Relaxed structures: I-42d ZnCN2(110) on P-4m2 Ga2AsP(100) [zincblende (110)]

2 cells of ZnCN2(110) on 3 of Ga2AsP(100), with [001] along [001]; the film is strained by +2.1% and −4.5% in the plane and −0.5% along its normal. The learned potential PET-MAD placed the film on the substrate, for up to three pairs of terminations. DFT then relaxed up to 6 Å on each side of the interface, with the rest of the substrate held and the rest of the film rigid, and the same atoms of each slab alone.

The interface (18 As, 24 C, 36 Ga, 48 N, 18 P and 24 Zn atoms), relaxed in r2SCAN+rVV10:
168
Lattice="0 5.5611 0 -11.7367 0 0 0 0 53.76" pbc="T T F"
As -7.824 0.17 6.567
As -3.912 0.17 6.567
As 0 0.17 6.567
Ga -9.781 4.547 7.303
Ga -5.869 4.547 7.303
Ga -1.956 4.547 7.303
Ga -11.73 1.435 8.689
Ga -7.818 1.435 8.689
Ga -3.906 1.435 8.689
P -9.775 2.784 8.836
P -5.863 2.784 8.836
P -1.951 2.784 8.836
As -11.733 0.038 10.729
As -7.821 0.038 10.729
As -3.908 0.038 10.729
Ga -9.776 4.15 10.787
Ga -5.864 4.15 10.787
Ga -1.952 4.15 10.787
Ga -7.824 1.439 12.714
Ga -3.912 1.439 12.714
Ga 0 1.439 12.714
P -9.781 2.781 12.714
P -5.868 2.781 12.714
P -1.956 2.781 12.714
As -7.824 0 14.67
As -3.912 0 14.67
As 0 0 14.67
Ga -9.781 4.122 14.67
Ga -5.868 4.122 14.67
Ga -1.956 4.122 14.67
Ga -7.824 1.439 16.626
Ga -3.912 1.439 16.626
Ga 0 1.439 16.626
P -9.781 2.781 16.626
P -5.868 2.781 16.626
P -1.956 2.781 16.626
As -7.824 0 18.582
As -3.912 0 18.582
As 0 0 18.582
Ga -9.781 4.122 18.582
Ga -5.868 4.122 18.582
Ga -1.956 4.122 18.582
Ga -7.824 1.439 20.538
Ga -3.912 1.439 20.538
Ga 0 1.439 20.538
P -9.781 2.781 20.538
P -5.868 2.781 20.538
P -1.956 2.781 20.538
As -7.824 0 22.495
As -3.912 0 22.495
As 0 0 22.495
Ga -9.781 4.122 22.495
Ga -5.868 4.122 22.495
Ga -1.956 4.122 22.495
Ga -0.01 1.454 24.426
P -9.771 2.769 24.412
P -1.975 2.775 24.427
Ga -7.797 1.441 24.452
Ga -3.929 1.419 24.487
P -5.86 2.807 24.499
Ga -9.798 4.136 26.331
Ga -1.987 4.088 26.392
As -7.816 5.532 26.426
As -0.029 5.541 26.367
As -3.902 0.002 26.496
Ga -5.834 4.105 26.526
Ga -0.008 1.826 27.883
Ga -7.929 1.767 28.009
Ga -3.752 1.518 28.403
P -9.838 3.018 28.379
P -1.915 2.982 28.437
P -5.855 2.739 28.51
N -3.474 0.761 30.267
Zn -5.873 3.568 30.733
C -3.614 5.159 30.671
N -8.656 3.105 31.144
N -3.838 4.039 31.079
N -9.707 0.902 31.159
C -9.18 2.042 31.19
N -6.676 5.322 31.248
Zn -11.568 0.831 31.519
Zn -3.013 2.289 31.488
N -0.955 2.382 31.512
C -6.286 0.858 31.618
Zn -8.62 4.938 31.641
C -0.617 3.525 31.789
N -5.95 1.973 32.016
N -0.381 4.667 32.147
N -3.148 2.039 33.523
N -8.884 4.812 33.68
C -2.868 0.918 33.931
Zn -6.327 2.24 33.972
C -8.634 3.672 34.04
Zn -0.573 4.998 34.154
N -11.299 1.136 34.312
N -8.304 2.527 34.309
N -2.529 5.363 34.303
N -5.452 3.957 34.373
Zn -9.287 0.888 34.626
Zn -3.489 3.664 34.603
C -11.644 2.241 34.717
C -5.764 5.08 34.73
N -6.001 0.654 35.133
N -0.184 3.349 35.155
N -9.182 0.649 36.61
N -3.313 3.429 36.61
C -3.51 2.293 37.009
C -9.379 5.074 37.009
Zn -5.784 0.858 37.14
Zn -11.653 3.639 37.14
N -3.789 1.163 37.367
N -9.658 3.943 37.367
N -6.723 2.552 37.45
N -0.855 5.333 37.45
Zn -8.718 2.25 37.673
Zn -2.849 5.031 37.673
C -0.573 0.901 37.807
C -6.441 3.682 37.807
N -0.377 2.039 38.206
N -6.245 4.82 38.206
N -9.024 1.993 39.67
N -3.155 4.774 39.67
C -8.662 0.893 40.082
C -2.793 3.674 40.082
Zn -0.437 2.268 40.21
Zn -6.305 5.048 40.21
N -2.397 2.575 40.445
N -8.265 5.356 40.445
N -5.331 1.185 40.489
N -11.199 3.966 40.489
Zn -3.37 0.876 40.722
Zn -9.239 3.657 40.722
C -5.724 2.282 40.846
C -11.593 5.063 40.846
N -0.219 0.6 41.258
N -6.088 3.38 41.258
N -3.197 0.604 42.72
N -9.065 3.384 42.72
C -9.351 2.266 43.114
C -3.483 5.047 43.114
Zn -11.69 0.863 43.239
Zn -5.822 3.643 43.239
N -9.698 1.148 43.466
N -3.83 3.929 43.466
N -0.866 2.564 43.584
N -6.734 5.345 43.584
Zn -2.83 2.249 43.718
Zn -8.699 5.029 43.718
C -6.422 0.913 43.931
C -0.554 3.694 43.931
N -6.181 2.045 44.318
N -0.313 4.825 44.318
N -3.124 2.006 45.703
N -8.992 4.787 45.703
C -2.909 0.885 46.129
C -8.777 3.666 46.129
Zn -9.496 0.926 46.427
Zn -6.465 2.237 46.376
Zn -3.628 3.706 46.427
Zn -0.596 5.018 46.376
N -8.468 2.54 46.476
N -2.599 5.32 46.476
N -11.34 1.037 46.868
N -5.472 3.818 46.868
C -0.007 2.212 47.026
C -5.875 4.992 47.026
N -6.233 0.549 47.21
N -0.364 3.33 47.21

The strained slab of I-42d ZnCN2(110) alone (24 C, 48 N and 24 Zn atoms), relaxed in r2SCAN+rVV10:
96
Lattice="0 5.5611 0 -11.7367 0 0 0 0 30.24" pbc="T T F"
N -3.063 0.523 6.82
N -8.931 3.303 6.82
C -9.284 2.187 7.032
C -3.416 4.968 7.032
N -9.693 1.013 7.205
N -3.825 3.794 7.205
Zn -11.54 0.894 7.626
N -0.835 2.501 7.567
Zn -5.672 3.675 7.626
N -6.704 5.281 7.567
Zn -2.841 2.205 7.661
Zn -8.709 4.986 7.661
C -6.387 0.846 7.915
C -0.518 3.627 7.915
N -6.162 1.969 8.337
N -0.294 4.75 8.337
N -3.095 2.03 9.741
N -8.963 4.81 9.741
C -2.859 0.899 10.139
C -8.727 3.679 10.139
Zn -6.455 2.218 10.32
Zn -0.587 4.998 10.32
N -11.34 1.139 10.525
N -8.414 2.546 10.485
N -5.472 3.919 10.525
N -2.546 5.327 10.485
Zn -9.349 0.856 10.784
Zn -3.481 3.636 10.784
C -11.67 2.25 10.914
C -5.801 5.031 10.914
N -6.061 0.587 11.341
N -0.193 3.368 11.341
N -9.186 0.62 12.792
N -3.318 3.401 12.792
C -3.515 2.265 13.191
C -9.383 5.045 13.191
Zn -5.789 0.83 13.322
Zn -11.657 3.611 13.322
N -3.794 1.134 13.549
N -9.662 3.914 13.549
N -6.728 2.523 13.632
N -0.86 5.304 13.632
Zn -8.722 2.221 13.856
Zn -2.854 5.002 13.856
C -0.577 0.873 13.989
C -6.446 3.653 13.989
N -0.382 2.011 14.388
N -6.25 4.792 14.388
N -9.028 1.965 15.852
N -3.16 4.745 15.852
C -8.667 0.864 16.264
C -2.798 3.645 16.264
Zn -0.441 2.239 16.392
Zn -6.31 5.02 16.392
N -2.401 2.546 16.627
N -8.27 5.327 16.627
N -5.336 1.157 16.671
N -11.204 3.937 16.671
Zn -3.375 0.848 16.904
Zn -9.243 3.628 16.904
C -5.729 2.253 17.028
C -11.597 5.034 17.028
N -0.224 0.571 17.441
N -6.092 3.352 17.441
N -3.201 0.575 18.902
N -9.07 3.356 18.902
C -9.356 2.238 19.296
C -3.488 5.018 19.296
Zn -11.695 0.834 19.421
Zn -5.826 3.615 19.421
N -9.703 1.12 19.648
N -3.834 3.9 19.648
N -0.871 2.535 19.765
N -6.739 5.316 19.765
Zn -2.835 2.22 19.9
Zn -8.703 5.001 19.9
C -6.427 0.884 20.113
C -0.559 3.665 20.113
N -6.186 2.016 20.5
N -0.317 4.797 20.5
N -3.129 1.978 21.885
N -8.997 4.758 21.885
C -2.914 0.857 22.311
C -8.782 3.637 22.311
Zn -9.501 0.897 22.609
Zn -6.469 2.208 22.558
Zn -3.633 3.678 22.609
Zn -0.601 4.989 22.558
N -8.472 2.511 22.658
N -2.604 5.292 22.658
N -11.345 1.009 23.05
N -5.476 3.789 23.05
C -0.011 2.183 23.208
C -5.88 4.963 23.208
N -6.237 0.521 23.392
N -0.369 3.301 23.392

The interface (18 As, 24 C, 36 Ga, 48 N, 18 P and 24 Zn atoms), relaxed in r2SCAN+rVV10:
168
Lattice="0 5.5611 0 -11.7367 0 0 0 0 53.76" pbc="T T F"
P -9.78 2.947 6.605
P -5.868 2.947 6.605
P -1.956 2.947 6.605
Ga -7.826 1.808 7.146
Ga -3.914 1.808 7.146
Ga -0.001 1.808 7.146
Ga -9.775 4.116 8.673
Ga -5.863 4.116 8.673
Ga -1.951 4.116 8.673
As -11.732 5.553 8.716
As -7.82 5.553 8.716
As -3.907 5.553 8.716
Ga -11.735 1.444 10.687
Ga -7.823 1.444 10.687
Ga -3.91 1.444 10.687
P -9.779 2.796 10.674
P -5.867 2.796 10.674
P -1.955 2.796 10.674
As -7.824 0 12.634
As -3.912 0 12.634
As 0 0 12.634
Ga -9.781 4.122 12.634
Ga -5.868 4.122 12.634
Ga -1.956 4.122 12.634
Ga -7.824 1.439 14.59
Ga -3.912 1.439 14.59
Ga 0 1.439 14.59
P -9.781 2.781 14.59
P -5.868 2.781 14.59
P -1.956 2.781 14.59
As -7.824 0 16.547
As -3.912 0 16.547
As 0 0 16.547
Ga -9.781 4.122 16.547
Ga -5.868 4.122 16.547
Ga -1.956 4.122 16.547
Ga -7.824 1.439 18.503
Ga -3.912 1.439 18.503
Ga 0 1.439 18.503
P -9.781 2.781 18.503
P -5.868 2.781 18.503
P -1.956 2.781 18.503
As -7.824 0 20.459
As -3.912 0 20.459
As 0 0 20.459
Ga -9.781 4.122 20.459
Ga -5.868 4.122 20.459
Ga -1.956 4.122 20.459
Ga -7.824 1.439 22.415
Ga -3.912 1.439 22.415
Ga 0 1.439 22.415
P -9.781 2.781 22.415
P -5.868 2.781 22.415
P -1.956 2.781 22.415
Ga -5.87 4.149 24.32
Ga -1.941 4.145 24.339
As -11.722 0.033 24.422
As -7.839 0.012 24.38
As -3.902 0.015 24.371
Ga -9.782 4.117 24.395
P -5.881 2.736 26.224
P -1.947 2.775 26.293
Ga -7.836 1.4 26.391
Ga -3.91 1.431 26.365
Ga -11.701 1.466 26.43
P -9.757 2.799 26.402
Ga -5.886 4.492 27.706
Ga -2.031 4.512 27.832
Ga -9.664 4.293 28.253
As -3.988 0.155 28.45
As -0.004 0.089 28.453
As -7.747 0.187 28.486
N -9.496 3.636 30.291
Zn -0.13 0.722 30.86
C -9.612 4.737 30.855
N -2.904 1.276 31.039
C -3.456 2.328 31.078
N -4.006 3.458 31.074
N -9.833 0.282 31.301
N -6.977 1.987 31.395
Zn -5.874 3.556 31.406
N -1.003 4.578 31.441
Zn -9.032 2.08 31.456
Zn -2.964 5.009 31.621
C -6.626 0.856 31.706
C -0.599 3.458 31.686
N -0.223 2.331 32.008
N -6.373 5.286 32.089
N -9.132 2.362 33.501
N -3.255 5.171 33.645
C -8.852 3.481 33.911
C -2.957 0.74 33.996
Zn -0.606 2.115 33.989
Zn -6.558 4.959 34.099
N -2.591 1.875 34.261
N -5.577 3.246 34.268
N -8.512 4.597 34.281
N -11.445 0.425 34.385
Zn -9.476 0.731 34.569
Zn -3.575 3.514 34.597
C -5.916 2.144 34.681
C -0.028 4.858 34.715
N -6.184 1.034 35.124
N -0.276 3.72 35.103
N -9.313 0.96 36.582
N -3.445 3.741 36.582
C -9.51 2.096 36.981
C -3.641 4.877 36.981
Zn -5.915 0.75 37.112
Zn -0.047 3.531 37.112
N -3.92 0.446 37.338
N -9.789 3.227 37.338
N -0.986 1.837 37.422
N -6.854 4.618 37.422
Zn -2.981 2.139 37.645
Zn -8.849 4.92 37.645
C -0.704 0.708 37.779
C -6.572 3.488 37.779
N -6.377 2.35 38.178
N -0.508 5.13 38.178
N -3.287 2.396 39.641
N -9.155 5.177 39.641
C -8.793 0.716 40.053
C -2.925 3.496 40.053
Zn -6.436 2.122 40.182
Zn -0.568 4.902 40.182
N -8.396 1.814 40.417
N -2.528 4.595 40.417
N -5.462 0.424 40.46
N -11.331 3.204 40.46
Zn -3.501 0.733 40.694
Zn -9.37 3.513 40.694
C -11.724 2.107 40.818
C -5.856 4.888 40.818
N -0.35 1.009 41.23
N -6.219 3.79 41.23
N -3.328 1.005 42.692
N -9.196 3.786 42.692
C -3.614 2.123 43.085
C -9.483 4.904 43.085
Zn -0.085 0.746 43.211
Zn -5.953 3.527 43.211
N -9.829 0.461 43.438
N -3.961 3.241 43.438
N -6.865 1.825 43.555
N -0.997 4.606 43.555
Zn -8.83 2.141 43.69
Zn -2.962 4.921 43.69
C -6.553 0.696 43.902
C -0.685 3.476 43.902
N -0.444 2.345 44.29
N -6.312 5.125 44.29
N -9.123 2.383 45.674
N -3.255 5.164 45.674
C -3.04 0.724 46.1
C -8.909 3.504 46.1
Zn -0.728 2.152 46.347
Zn -6.596 4.933 46.347
Zn -9.627 0.683 46.398
N -2.731 1.85 46.448
Zn -3.759 3.464 46.398
N -8.599 4.63 46.448
N -11.471 0.572 46.839
N -5.603 3.352 46.839
C -6.006 2.178 46.998
C -0.138 4.958 46.998
N -6.364 1.059 47.181
N -0.495 3.84 47.181
